Relaxed surfaces of RbHS (I4/m)

Miller indices refer to the conventional cell with roughly a = 7.8 Å, c = 8.7 Å. A slab's termination, or an adsorbate's site, needn't be the most stable one. Unless it was free, the lattice is the bulk crystal's, which may come from another functional.

A (112) slab (16 H, 16 Rb and 16 S atoms), relaxed in r2SCAN+rVV10:
48
Lattice="7.0225 0 0 0 11.058 0 0 0 30.7305" pbc="T T F"
H 6.21 11.019 7.368
S 5.726 11.038 8.621
Rb 2.313 0.009 8.688
H 1.37 3.753 9.282
S 1.464 8.237 10.197
Rb 5.055 8.259 10.224
Rb 5.096 2.741 10.294
S 1.609 2.885 10.281
H 2.316 7.298 10.666
H 3.15 4.766 11.212
S 3.965 5.578 11.929
Rb 0.328 11.037 11.86
S 3.786 10.985 11.941
Rb 0.352 5.564 12.094
H 4.539 0.87 12.564
H 5.289 9.252 13.114
S 5.997 2.728 13.627
Rb 2.525 2.788 13.634
Rb 2.515 8.282 13.622
S 6.069 8.323 13.722
H 6.74 1.769 14.241
H 0.413 10.152 14.779
Rb 4.808 5.532 15.242
S 1.175 0.057 15.363
S 1.207 5.472 15.367
Rb 4.596 11.055 15.489
H 1.968 6.435 15.952
H 2.664 3.76 16.49
S 3.335 8.264 17.008
Rb 6.879 2.741 17.096
S 3.407 2.801 17.103
Rb 6.889 8.305 17.109
H 4.115 7.335 17.617
H 4.865 4.659 18.167
Rb 2.03 11.023 18.637
S 5.618 5.602 18.79
S 5.439 11.009 18.802
Rb 2.053 5.55 18.87
H 6.254 0.763 19.519
H 0.065 9.289 20.064
S 0.772 2.644 20.449
Rb 4.308 2.788 20.437
S 0.917 8.35 20.533
Rb 4.349 8.328 20.506
H 1.011 1.776 21.448
Rb 0.068 5.52 22.042
S 3.678 5.549 22.109
H 3.194 5.568 23.362

A (112) slab (16 H, 16 Rb and 16 S atoms), relaxed in r2SCAN+rVV10:
48
Lattice="7.0225 0 0 0 11.058 0 0 0 29.6033" pbc="T T F"
H 3.812 2.788 6.695
Rb 6.99 2.697 7.997
S 3.4 2.761 7.974
H 6.245 10.105 8.712
S 6.326 5.486 9.643
Rb 2.909 5.564 9.566
S 6.367 10.987 9.72
Rb 2.814 0.038 9.775
H 0.15 6.437 10.101
H 0.875 3.731 10.778
S 1.755 8.241 11.294
Rb 5.088 2.741 11.395
S 1.637 2.812 11.426
Rb 5.292 8.274 11.445
H 2.487 7.337 11.995
H 3.069 4.645 12.513
Rb 0.452 11.034 12.964
S 3.864 5.555 13.132
S 3.869 11.017 13.104
Rb 0.256 5.522 13.164
H 4.608 0.914 13.727
H 5.347 9.285 14.268
Rb 2.493 2.776 14.812
S 5.965 2.752 14.781
Rb 2.558 8.282 14.791
S 6.108 8.306 14.822
H 6.727 1.773 15.335
H 0.442 10.144 15.876
Rb 4.795 5.536 16.439
S 1.182 0.041 16.499
S 1.187 5.503 16.471
Rb 4.599 0.024 16.639
H 1.982 6.413 17.09
H 2.564 3.721 17.608
Rb 6.782 2.784 18.158
S 3.414 8.246 18.177
Rb 6.985 8.317 18.208
S 3.296 2.817 18.309
H 4.176 7.327 18.825
H 4.901 4.621 19.502
Rb 2.237 11.02 19.828
S 5.706 0.071 19.883
Rb 2.142 5.494 20.037
S 5.747 5.572 19.96
H 5.828 0.953 20.891
S 1.651 8.297 21.63
Rb 5.084 8.361 21.606
H 1.239 8.27 22.908

A (211) slab (16 H, 16 Rb and 16 S atoms), relaxed in r2SCAN+rVV10:
48
Lattice="7.0225 0 0 0.9858 11.6255 0 0 0 28.4234" pbc="T T F"
H 6.981 3.899 7.313
S 7.768 9.625 8.476
Rb 4.245 9.753 8.481
Rb 3.778 3.798 8.584
S 0.376 3.855 8.588
H 5.4 6.658 8.902
H 1.317 9.606 9.704
Rb 0.667 0.863 10.027
S 4.612 6.77 9.987
S 4.275 0.882 10.106
Rb 1.137 6.7 10.118
H 3.499 1.785 10.76
H 3.341 8.658 11.117
S 2.194 3.753 11.691
Rb 5.79 3.89 11.716
Rb 6.207 9.538 11.809
S 2.668 9.575 11.847
H 5.712 0.861 12.278
H 2.896 3.681 12.852
Rb 2.902 0.679 13.402
S 6.482 0.799 13.396
Rb 3.53 6.579 13.384
S 7.097 6.533 13.451
H 6.35 7.504 14.04
H 5.025 2.645 14.384
Rb 0.823 3.57 15.039
S 4.278 3.616 14.972
S 4.894 9.35 15.028
Rb 1.451 9.47 15.022
H 1.457 6.468 15.571
H 5.663 9.288 16.145
S 1.685 0.574 16.576
Rb 5.169 0.611 16.614
Rb 5.585 6.259 16.707
S 2.159 6.396 16.732
H 1.013 1.491 17.306
H 0.854 8.364 17.664
Rb 3.216 3.449 18.306
S 7.101 9.267 18.317
S 6.764 3.379 18.436
Rb 3.686 9.286 18.396
H 3.036 0.543 18.719
H 5.976 3.491 19.521
S 3.977 6.294 19.835
Rb 0.575 6.351 19.84
Rb 0.108 0.396 19.943
S 3.608 0.524 19.947
H 4.395 6.25 21.111

A (101) slab (8 H, 8 Rb and 8 S atoms), relaxed in r2SCAN+rVV10:
24
Lattice="7.0225 0 0 2.6695 6.4954 0 0 0 26.5714" pbc="T T F"
H 2.054 3.502 7.612
H 7.666 5.923 8.726
S 4.26 0.555 8.865
S 2.083 3.765 8.929
Rb 0.802 0.51 9
Rb 5.528 3.732 9.053
Rb 3.12 2.057 11.725
S 6.539 1.981 11.813
Rb 7.853 5.285 11.773
S 4.393 5.249 11.912
H 3.646 6.383 11.922
H 7.301 2.5 12.813
H 5.758 6.252 13.759
H 2.391 2.369 14.649
S 1.644 3.503 14.66
Rb 0.247 0.2 14.846
S 3.851 0.276 14.758
Rb 5.206 3.467 14.798
Rb 7.531 5.02 17.518
Rb 2.566 1.746 17.571
S 3.954 4.987 17.642
S 6.13 1.701 17.706
H 5.393 2.83 17.845
H 3.983 5.25 18.959

A (110) slab (8 H, 8 Rb and 8 S atoms), relaxed in r2SCAN+rVV10 with the first 11 atoms held:
24
Lattice="7.0225 0 0 -1.6836 6.8177 0 0 0 26.0669" pbc="T T F"
Rb 3.511 0 11.619
S 6.979 0.034 11.612
Rb -0.842 3.409 11.619
S 2.713 3.375 11.626
H 1.958 3.966 12.588
H 4.083 2.302 13.479
S 0.498 5.109 14.328
Rb 1.252 1.599 14.383
S 4.841 1.709 14.438
Rb 4.087 5.219 14.383
H 1.256 4.516 15.287
H 0.091 5.428 7.656
S 4.874 1.683 8.711
Rb 1.352 1.79 8.859
S 0.489 5.116 8.903
Rb 3.925 5.076 8.859
H 5.475 1.212 9.827
H -1.003 6.285 10.613
H 3.281 2.93 16.104
Rb 3.47 0.039 17.13
Rb 6.133 3.44 17.13
S 7.018 0.003 17.169
S 2.63 3.44 17.176
H 6.748 0.215 18.469

A (121) slab (16 H, 16 Rb and 16 S atoms), relaxed in r2SCAN+rVV10 with the first 22 atoms held:
48
Lattice="7.0225 0 0 -0.9858 11.6255 0 0 0 30.0378" pbc="T T F"
H 1.954 8.821 12.353
H 4.079 10.709 12.36
Rb 4.785 7.773 12.814
S 1.727 2.086 12.874
Rb 5.195 2.053 12.864
S 1.196 7.843 12.914
S 5.538 10.887 14.435
S 5.993 5.019 14.475
Rb 2.525 5.052 14.485
Rb 1.95 10.957 14.535
H 2.655 8.021 14.989
H 4.781 9.909 14.997
H 4.623 3.193 15.595
H -0.274 5.081 15.603
Rb 0.431 2.145 16.056
Rb -0.144 8.05 16.106
S 3.411 8.083 16.117
S 3.866 2.215 16.157
S 1.185 5.259 17.677
S 0.655 11.016 17.718
Rb 4.209 11.049 17.728
Rb 4.619 5.329 17.778
H 1.394 10.542 6.751
S 1.838 10.641 8.016
Rb 5.222 10.612 8.071
H 5.668 7.101 8.441
H 0.091 2.772 8.683
Rb 3.257 1.924 9.553
S 6.682 1.9 9.612
S 6.026 7.699 9.591
Rb 2.472 7.755 9.635
S 3.686 4.904 11.112
Rb 0.095 4.966 11.235
Rb -0.045 10.687 11.228
S 3.41 10.68 11.181
H 1.06 2.095 11.693
H 2.959 3.979 11.788
H 5.392 2.451 18.186
H 0.452 4.287 18.28
H -0.769 9.106 18.858
H 0.209 11.235 18.967
Rb 2.057 8.086 19.33
Rb 2.552 2.433 19.359
S 6.046 2.401 19.373
S 5.458 8.184 19.441
S 2.861 5.313 20.98
Rb 6.457 5.369 20.963
H 3.3 5.352 22.25

A (111) slab (20 H, 20 Rb and 20 S atoms), relaxed in r2SCAN+rVV10:
60
Lattice="11.058 0 0 5.529 10.274 0 0 0 27.5502" pbc="T T F"
H 10.297 2.079 7.914
Rb 11.054 5.55 8.149
H 14.525 7.494 8.072
Rb 2.731 0.416 8.153
S 11.163 2.286 8.922
S 8.468 7.47 8.869
S 5.395 2.092 9.087
S 13.72 7.163 9.095
H 7.451 6.93 9.574
H 6.407 1.511 9.771
Rb 8.085 3.937 10.187
Rb 11.227 9.084 10.308
Rb 5.343 9.248 10.303
Rb 2.94 4.042 10.353
H 4.824 6.261 10.436
H 3.751 1.149 10.759
S 10.999 5.778 11.45
S 2.749 0.646 11.533
S 8.269 0.727 11.456
S 5.632 5.874 11.451
H 7.379 0.218 12.345
H 11.948 5.253 12.269
Rb 11.044 2.396 12.498
Rb 8.312 7.647 12.529
Rb 13.839 7.59 12.58
Rb 5.541 2.587 12.703
H 9.239 4.81 12.998
H 10.153 9.97 13.041
S 2.771 4.352 13.733
S 5.448 9.487 13.745
S 8.287 4.294 13.817
S 11.139 9.434 13.805
H 6.434 8.95 14.509
H 12.877 3.836 14.553
Rb 5.517 6.06 14.847
Rb 2.746 0.999 15.021
Rb 8.277 1.056 14.97
Rb 11.072 6.251 15.052
H 14.737 8.428 15.206
H 10.168 3.394 15.281
S 8.309 8 16.017
S 5.426 2.772 16.1
S 11.117 2.868 16.101
S 13.847 7.919 16.094
H 7.307 7.497 16.791
H 6.234 2.386 17.114
Rb 8.118 4.605 17.197
Rb 11.244 9.672 17.247
Rb 5.36 9.836 17.242
Rb 2.973 4.709 17.364
H 4.651 7.136 17.78
H 3.607 1.716 17.976
S 8.396 1.484 18.455
S 5.663 6.555 18.464
S 10.953 6.36 18.629
S 2.59 1.176 18.681
Rb 11.062 3.096 19.401
Rb 8.327 8.23 19.397
H 7.591 1.152 19.478
H 11.819 6.568 19.636

A (100) slab (12 H, 12 Rb and 12 S atoms), relaxed in r2SCAN+rVV10:
36
Lattice="7.8192 0 0 0 8.6594 0 0 0 27.7206" pbc="T T F"
H 5.629 0 7.158
S 1.712 4.33 8.41
S 5.639 0 8.499
H 1.764 4.33 9.764
Rb 7.747 2.027 9.899
Rb 3.731 2.209 9.925
Rb 3.731 6.45 9.925
Rb 7.747 6.632 9.899
H 5.901 4.33 10.303
S 5.867 4.33 11.653
S 1.869 0 11.789
H 3.226 0 11.873
S 5.757 0 11.99
H 0.618 4.33 11.975
S 1.954 4.33 12.205
H 5.811 0 13.346
Rb 0 2.115 13.86
Rb 3.91 2.252 13.86
Rb 3.91 6.407 13.86
Rb 0 6.544 13.86
H 2.008 0 14.375
S 5.866 4.33 15.515
S 2.062 0 15.73
H 7.201 4.33 15.745
H 4.593 0 15.847
S 5.95 0 15.931
S 1.953 4.33 16.068
H 1.918 4.33 17.417
Rb 0.072 2.027 17.821
Rb 4.088 2.209 17.796
Rb 4.088 6.45 17.796
Rb 0.072 6.632 17.821
H 6.055 4.33 17.957
S 2.181 0 19.221
S 6.107 4.33 19.31
H 2.19 0 20.562
